Relaxed structures: Fm-3m MgO(100) on Fm-3m MgS(100)

8 cells of MgO(100) on 5 of MgS(100), with [010] along [01-3]; the film is strained by −2.1% and −2.1% in the plane and +1.4% along its normal. The learned potential PET-MAD placed the film on the substrate, for up to three pairs of terminations. DFT then relaxed up to 6 Å on each side of the interface, with the rest of the substrate held and the rest of the film rigid, and the same atoms of each slab alone.

The interface (107 Mg, 72 O and 35 S atoms), relaxed in r2SCAN+rVV10:
214
Lattice="3.6629 7.3259 0 -7.3259 3.6629 0 0 0 50.4" pbc="T T F"
S -1.833 1.828 7.384
S -5.496 5.491 7.384
S -1.833 5.491 7.384
S 1.83 5.491 7.384
S -1.833 9.153 7.384
Mg -3.666 3.662 7.567
Mg -0.003 3.662 7.567
Mg -3.666 7.325 7.567
Mg -0.003 7.325 7.567
Mg 3.66 7.325 7.567
Mg -1.832 1.831 9.995
Mg -5.495 5.494 9.995
Mg -1.832 5.494 9.995
Mg 1.831 5.494 9.995
Mg -1.832 9.156 9.995
S -3.664 3.66 10.075
S -0.001 3.66 10.075
S -3.664 7.323 10.075
S -0.001 7.323 10.075
S -3.664 10.986 10.075
Mg 0 0 12.639
S -1.832 1.831 12.639
Mg -3.663 3.663 12.639
Mg 0 3.663 12.639
S -5.494 5.494 12.639
S -1.832 5.494 12.639
S 1.831 5.494 12.639
Mg -3.663 7.326 12.639
Mg 0 7.326 12.639
S -1.832 9.157 12.639
S 0 0 15.229
Mg -1.832 1.831 15.229
S -3.663 3.663 15.229
S 0 3.663 15.229
Mg -5.494 5.494 15.229
Mg -1.832 5.494 15.229
Mg 1.831 5.494 15.229
S -3.663 7.326 15.229
S 0 7.326 15.229
Mg -1.832 9.157 15.229
Mg 0 0 17.819
S -1.832 1.831 17.819
Mg -3.663 3.663 17.819
Mg 0 3.663 17.819
S -5.494 5.494 17.819
S -1.832 5.494 17.819
S 1.831 5.494 17.819
Mg -3.663 7.326 17.819
Mg 0 7.326 17.819
S -1.832 9.157 17.819
Mg -1.865 1.812 20.446
S -7.319 3.663 20.383
S -3.661 3.67 20.384
S 0.001 3.659 20.381
Mg -5.494 5.495 20.426
Mg -1.796 5.517 20.448
Mg 1.813 5.53 20.447
S -3.667 7.327 20.381
Mg -1.808 9.124 20.447
S 0.002 7.327 20.451
Mg -0.038 0.026 22.857
Mg -3.688 3.623 22.858
Mg 0.023 3.707 22.851
Mg -3.616 7.304 22.852
S -5.495 5.497 23.031
S -1.833 1.879 23.079
S -1.825 5.455 23.08
S 1.88 5.499 23.078
S -1.87 9.153 23.08
Mg 0.012 7.33 23.428
O 0.032 7.34 25.516
Mg -2.667 1.869 25.95
Mg -0.921 5.492 25.967
Mg 1.886 6.385 25.961
Mg -1.817 8.302 25.957
O -0.856 0.9 26.064
O -4.507 2.79 26.059
Mg -6.344 3.686 26.145
O -1.792 3.68 26.093
Mg -3.628 4.627 26.148
O 0.919 4.574 26.075
O -2.734 6.462 26.071
O -3.628 9.177 26.093
Mg 0.043 2.737 26.151
O -5.456 5.513 26.197
Mg -4.571 7.341 26.153
Mg -0.889 0.917 28.19
O -2.715 1.819 28.17
Mg -4.524 2.755 28.189
O 0.024 2.761 28.239
O -6.369 3.669 28.236
Mg -1.794 3.68 28.191
O -3.612 4.6 28.237
Mg 0.936 4.607 28.194
Mg -5.457 5.512 28.247
O -0.874 5.544 28.173
Mg -2.7 6.446 28.192
O 1.838 6.434 28.172
O -4.544 7.358 28.24
O -1.763 8.256 28.171
Mg -3.625 9.177 28.191
Mg 0.037 7.345 28.279
O -0.884 0.928 30.337
Mg -2.705 1.853 30.34
O -4.535 2.76 30.336
Mg 0.034 2.764 30.337
Mg -6.371 3.678 30.336
O -1.794 3.681 30.333
Mg -3.622 4.598 30.336
O 0.948 4.603 30.337
O -5.457 5.513 30.348
Mg -0.883 5.51 30.341
O -2.704 6.435 30.337
Mg 1.872 6.425 30.341
Mg -4.542 7.348 30.337
O 0.038 7.345 30.346
Mg -1.797 8.265 30.34
O -3.625 9.176 30.333
Mg -0.878 0.935 32.465
O -2.709 1.85 32.465
Mg -4.541 2.766 32.465
O 0.038 2.766 32.465
O -6.372 3.682 32.465
Mg -1.794 3.682 32.465
O -3.625 4.598 32.465
Mg 0.954 4.598 32.465
Mg -5.456 5.513 32.465
O -0.878 5.513 32.465
Mg -2.709 6.429 32.465
O 1.869 6.429 32.465
O -4.541 7.345 32.465
Mg 0.038 7.345 32.465
O -1.794 8.261 32.465
Mg -3.625 9.176 32.465
O -0.878 0.935 34.588
Mg -2.709 1.85 34.588
O -4.541 2.766 34.588
Mg 0.038 2.766 34.588
Mg -6.372 3.682 34.588
O -1.794 3.682 34.588
Mg -3.625 4.598 34.588
O 0.954 4.598 34.588
O -5.456 5.513 34.588
Mg -0.878 5.513 34.588
O -2.709 6.429 34.588
Mg 1.869 6.429 34.588
Mg -4.541 7.345 34.588
O 0.038 7.345 34.588
Mg -1.794 8.261 34.588
O -3.625 9.176 34.588
Mg -0.878 0.935 36.71
O -2.709 1.85 36.71
Mg -4.541 2.766 36.71
O 0.038 2.766 36.71
O -6.372 3.682 36.71
Mg -1.794 3.682 36.71
O -3.625 4.598 36.71
Mg 0.954 4.598 36.71
Mg -5.456 5.513 36.71
O -0.878 5.513 36.71
Mg -2.709 6.429 36.71
O 1.869 6.429 36.71
O -4.541 7.345 36.71
Mg 0.038 7.345 36.71
O -1.794 8.261 36.71
Mg -3.625 9.176 36.71
O -0.879 0.934 38.817
Mg -2.711 1.85 38.836
O -4.542 2.766 38.817
Mg 0.036 2.765 38.836
Mg -6.374 3.681 38.836
O -1.795 3.682 38.817
Mg -3.627 4.597 38.836
O 0.952 4.597 38.817
O -5.458 5.513 38.817
Mg -0.88 5.513 38.836
O -2.711 6.429 38.817
Mg 1.868 6.428 38.836
Mg -4.543 7.344 38.836
O 0.036 7.345 38.817
Mg -1.795 8.26 38.836
O -3.627 9.176 38.817
O -2.712 1.85 40.935
O 0.035 2.766 40.935
O -6.375 3.681 40.935
O -3.628 4.597 40.935
O -0.881 5.513 40.935
O 1.866 6.429 40.935
O -4.544 7.344 40.935
O -1.797 8.26 40.935
Mg -0.881 0.934 40.954
Mg -4.544 2.765 40.954
Mg -1.797 3.681 40.954
Mg 0.951 4.597 40.954
Mg -5.46 5.513 40.954
Mg -2.712 6.428 40.954
Mg 0.035 7.344 40.954
Mg -3.628 9.175 40.954
O -0.881 0.934 43.081
Mg -2.713 1.85 43.069
O -4.544 2.766 43.081
Mg 0.034 2.765 43.069
Mg -6.376 3.681 43.069
O -1.797 3.681 43.081
Mg -3.629 4.597 43.069
O 0.95 4.597 43.081
O -5.46 5.513 43.081
Mg -0.881 5.513 43.069
O -2.712 6.429 43.081
Mg 1.866 6.428 43.069
Mg -4.544 7.344 43.069
O 0.035 7.344 43.081
Mg -1.797 8.26 43.069
O -3.628 9.176 43.081

The strained slab of Fm-3m MgO(100) alone (72 Mg and 72 O atoms), relaxed in r2SCAN+rVV10:
144
Lattice="3.6629 7.3259 0 -7.3259 3.6629 0 0 0 30.24" pbc="T T F"
O -0.873 0.937 6.588
Mg -2.705 1.853 6.626
O -4.536 2.769 6.588
Mg 0.043 2.769 6.626
Mg -6.368 3.684 6.626
O -1.789 3.684 6.588
Mg -3.62 4.6 6.626
O 0.958 4.6 6.588
O -5.452 5.516 6.588
Mg -0.873 5.516 6.626
O -2.704 6.432 6.588
Mg 1.874 6.432 6.626
Mg -4.536 7.347 6.626
O 0.043 7.347 6.588
Mg -1.789 8.263 6.626
O -3.62 9.179 6.588
Mg -0.873 0.937 8.736
O -2.704 1.853 8.742
Mg -4.536 2.769 8.736
O 0.043 2.769 8.742
O -6.367 3.684 8.742
Mg -1.789 3.684 8.736
O -3.62 4.6 8.742
Mg 0.959 4.6 8.736
Mg -5.452 5.516 8.736
O -0.873 5.516 8.742
Mg -2.704 6.432 8.736
O 1.874 6.432 8.742
O -4.536 7.347 8.742
Mg 0.043 7.347 8.736
O -1.789 8.263 8.742
Mg -3.62 9.179 8.736
O -0.873 0.937 10.869
Mg -2.704 1.853 10.869
O -4.536 2.769 10.869
Mg 0.043 2.769 10.869
Mg -6.367 3.684 10.869
O -1.789 3.684 10.869
Mg -3.62 4.6 10.869
O 0.959 4.6 10.869
O -5.451 5.516 10.869
Mg -0.873 5.516 10.869
O -2.704 6.432 10.869
Mg 1.875 6.432 10.869
Mg -4.536 7.347 10.869
O 0.043 7.347 10.869
Mg -1.788 8.263 10.869
O -3.62 9.179 10.869
Mg -0.873 0.937 12.997
O -2.704 1.853 12.997
Mg -4.535 2.769 12.997
O 0.043 2.769 12.997
O -6.367 3.684 12.997
Mg -1.788 3.684 12.997
O -3.62 4.6 12.997
Mg 0.959 4.6 12.997
Mg -5.451 5.516 12.997
O -0.873 5.516 12.997
Mg -2.704 6.432 12.997
O 1.875 6.432 12.997
O -4.536 7.347 12.997
Mg 0.043 7.347 12.997
O -1.788 8.263 12.997
Mg -3.62 9.179 12.997
O -0.873 0.937 15.12
Mg -2.704 1.853 15.12
O -4.535 2.769 15.12
Mg 0.043 2.769 15.12
Mg -6.367 3.684 15.12
O -1.788 3.684 15.12
Mg -3.62 4.6 15.12
O 0.959 4.6 15.12
O -5.451 5.516 15.12
Mg -0.873 5.516 15.12
O -2.704 6.432 15.12
Mg 1.875 6.432 15.12
Mg -4.536 7.347 15.12
O 0.043 7.347 15.12
Mg -1.788 8.263 15.12
O -3.62 9.179 15.12
Mg -0.873 0.937 17.242
O -2.704 1.853 17.242
Mg -4.535 2.769 17.242
O 0.043 2.769 17.242
O -6.367 3.684 17.242
Mg -1.788 3.684 17.242
O -3.62 4.6 17.242
Mg 0.959 4.6 17.242
Mg -5.451 5.516 17.242
O -0.873 5.516 17.242
Mg -2.704 6.432 17.242
O 1.875 6.432 17.242
O -4.536 7.347 17.242
Mg 0.043 7.347 17.242
O -1.788 8.263 17.242
Mg -3.62 9.179 17.242
O -0.874 0.937 19.349
O -4.537 2.769 19.349
O -1.79 3.684 19.349
O 0.957 4.6 19.349
O -5.453 5.516 19.349
O -2.706 6.431 19.349
O 0.041 7.347 19.349
O -3.622 9.179 19.349
Mg -2.706 1.852 19.368
Mg 0.041 2.768 19.368
Mg -6.369 3.684 19.368
Mg -3.622 4.6 19.368
Mg -0.875 5.515 19.368
Mg 1.873 6.431 19.368
Mg -4.537 7.347 19.368
Mg -1.79 8.263 19.368
Mg -0.876 0.937 21.486
O -2.707 1.853 21.467
Mg -4.539 2.768 21.486
O 0.04 2.768 21.467
O -6.37 3.684 21.467
Mg -1.792 3.684 21.486
O -3.623 4.6 21.467
Mg 0.956 4.599 21.486
Mg -5.454 5.515 21.486
O -0.876 5.516 21.467
Mg -2.707 6.431 21.486
O 1.871 6.431 21.467
O -4.539 7.347 21.467
Mg 0.04 7.347 21.486
O -1.791 8.263 21.467
Mg -3.623 9.178 21.486
O -0.876 0.937 23.613
Mg -2.708 1.852 23.601
O -4.539 2.768 23.613
Mg 0.04 2.768 23.601
Mg -6.371 3.684 23.601
O -1.792 3.684 23.613
Mg -3.623 4.6 23.601
O 0.956 4.6 23.613
O -5.455 5.516 23.613
Mg -0.876 5.515 23.601
O -2.707 6.431 23.613
Mg 1.871 6.431 23.601
Mg -4.539 7.347 23.601
O 0.04 7.347 23.613
Mg -1.792 8.262 23.601
O -3.623 9.179 23.613
